Relaxed structures from a DFT study of the reaction PH3(g) → PH2* + H* (dissociative adsorption) at two top atoms that surface each other across a trough (bare Si and bare Si) on otherwise H-covered Si(110)

They can include metastable forms and reference structures, such as a clean host or a free molecule. Learned potentials proposed many of the starting structures, and made any amorphous part.

A slab (H25PSi60), relaxed in r2SCAN+rVV10 with the first 24 atoms held:
86
Lattice="11.5311 0 0 0 10.8716 0 0 0 25" pbc="T T F"
H 0 0.499 6
H 3.844 0.499 6
H 7.687 0.499 6
H 1.922 3.578 6
H 5.766 3.578 6
H 9.609 3.578 6
H 0 5.934 6
H 3.844 5.934 6
H 7.687 5.934 6
H 1.922 9.014 6
H 5.766 9.014 6
H 9.609 9.014 6
Si 0 1.359 7.217
Si 3.844 1.359 7.217
Si 7.687 1.359 7.217
Si 1.922 2.718 7.217
Si 5.766 2.718 7.217
Si 9.609 2.718 7.217
Si 0 6.795 7.217
Si 3.844 6.795 7.217
Si 7.687 6.795 7.217
Si 1.922 8.154 7.217
Si 5.766 8.154 7.217
Si 9.609 8.154 7.217
Si 3.843 0.001 9.132
Si 7.689 0.001 9.132
Si 1.919 4.079 9.13
Si 5.767 4.072 9.132
Si 9.609 4.078 9.13
Si 3.847 5.43 9.125
Si 7.685 5.433 9.128
Si 11.529 5.437 9.131
Si 1.923 9.513 9.131
Si 5.765 9.516 9.127
Si 9.607 9.512 9.131
Si 11.53 10.869 9.129
Si 3.851 1.361 11.048
Si 7.686 1.361 11.049
Si 11.53 1.359 11.046
Si 1.924 2.713 11.044
Si 9.608 2.719 11.049
Si 3.846 6.795 11.042
Si 11.524 6.801 11.049
Si 5.77 8.155 11.045
Si 5.771 2.725 11.058
Si 7.684 6.786 11.051
Si 1.92 8.151 11.051
Si 9.597 8.157 11.055
Si 3.879 5.351 12.909
Si 5.773 9.564 12.93
Si 3.846 0.04 12.994
Si 7.685 0.061 13.008
Si 5.784 3.984 13.044
Si 1.908 4.062 12.973
Si 9.603 4.07 12.978
Si 7.663 5.407 12.956
Si 11.525 5.428 12.958
Si 1.934 9.536 12.954
Si 9.587 9.531 12.966
Si 11.52 10.866 12.964
Si 3.881 6.871 14.69
Si 5.82 8.188 14.828
Si 3.935 1.444 14.883
Si 11.501 1.358 14.868
Si 7.564 1.468 14.907
Si 1.92 2.659 14.859
Si 9.571 2.698 14.886
Si 7.705 6.791 14.856
Si 11.528 6.793 14.869
Si 1.912 8.149 14.859
Si 9.614 8.156 14.872
Si 5.732 2.945 15.155
H 3.849 0.527 16.068
H 7.651 0.54 16.083
H 11.518 0.473 16.076
H 1.844 3.548 16.067
H 9.638 3.596 16.082
H 0.017 5.937 16.098
H 7.677 5.961 16.102
H 2.011 8.961 16.111
H 5.718 8.991 16.088
H 9.607 9.006 16.103
P 4.093 5.821 16.725
H 3.34 4.671 17.011
H 5.4 5.484 17.104
H 3.668 6.725 17.727

A slab (H25PSi60), relaxed in r2SCAN+rVV10 with the first 24 atoms held:
86
Lattice="11.5311 0 0 0 10.8716 0 0 0 25" pbc="T T F"
H 0 0.499 6
H 3.844 0.499 6
H 7.687 0.499 6
H 1.922 3.578 6
H 5.766 3.578 6
H 9.609 3.578 6
H 0 5.934 6
H 3.844 5.934 6
H 7.687 5.934 6
H 1.922 9.014 6
H 5.766 9.014 6
H 9.609 9.014 6
Si 0 1.359 7.217
Si 3.844 1.359 7.217
Si 7.687 1.359 7.217
Si 1.922 2.718 7.217
Si 5.766 2.718 7.217
Si 9.609 2.718 7.217
Si 0 6.795 7.217
Si 3.844 6.795 7.217
Si 7.687 6.795 7.217
Si 1.922 8.154 7.217
Si 5.766 8.154 7.217
Si 9.609 8.154 7.217
Si 3.843 0.001 9.132
Si 7.69 0.001 9.132
Si 1.92 4.079 9.131
Si 5.767 4.072 9.132
Si 9.609 4.078 9.13
Si 3.847 5.43 9.124
Si 7.685 5.433 9.128
Si 11.529 5.437 9.131
Si 1.924 9.513 9.131
Si 5.766 9.516 9.127
Si 9.607 9.512 9.131
Si -0.001 10.869 9.129
Si -0.001 1.359 11.046
Si 3.852 1.362 11.049
Si 7.687 1.362 11.048
Si 1.924 2.713 11.045
Si 9.608 2.72 11.05
Si 3.846 6.795 11.041
Si 11.524 6.8 11.05
Si 5.77 8.155 11.045
Si 5.771 2.726 11.058
Si 7.684 6.786 11.051
Si 1.921 8.15 11.051
Si 9.598 8.156 11.054
Si 3.879 5.352 12.91
Si 5.774 9.565 12.93
Si 3.847 0.04 12.994
Si 7.686 0.06 13.006
Si 5.785 3.985 13.045
Si 1.909 4.063 12.975
Si 9.603 4.07 12.979
Si 7.664 5.408 12.958
Si 11.526 5.428 12.959
Si 1.935 9.536 12.953
Si 9.587 9.53 12.966
Si 11.52 10.865 12.963
Si 3.88 6.876 14.688
Si 5.82 8.191 14.83
Si 3.937 1.444 14.884
Si 11.503 1.357 14.868
Si 7.567 1.466 14.906
Si 1.922 2.659 14.86
Si 9.573 2.697 14.886
Si 7.704 6.791 14.859
Si 11.527 6.794 14.87
Si 1.911 8.15 14.858
Si 9.613 8.156 14.873
Si 5.736 2.944 15.156
H 3.852 0.528 16.07
H 7.651 0.538 16.082
H 11.519 0.472 16.076
H 1.846 3.545 16.07
H 9.638 3.594 16.083
H 0.018 5.938 16.099
H 7.673 5.962 16.105
H 2.011 8.963 16.11
H 5.72 8.995 16.088
H 9.607 9.007 16.103
P 4.074 5.823 16.723
H 3.332 4.667 17.014
H 5.387 5.498 17.088
H 3.651 6.722 17.731
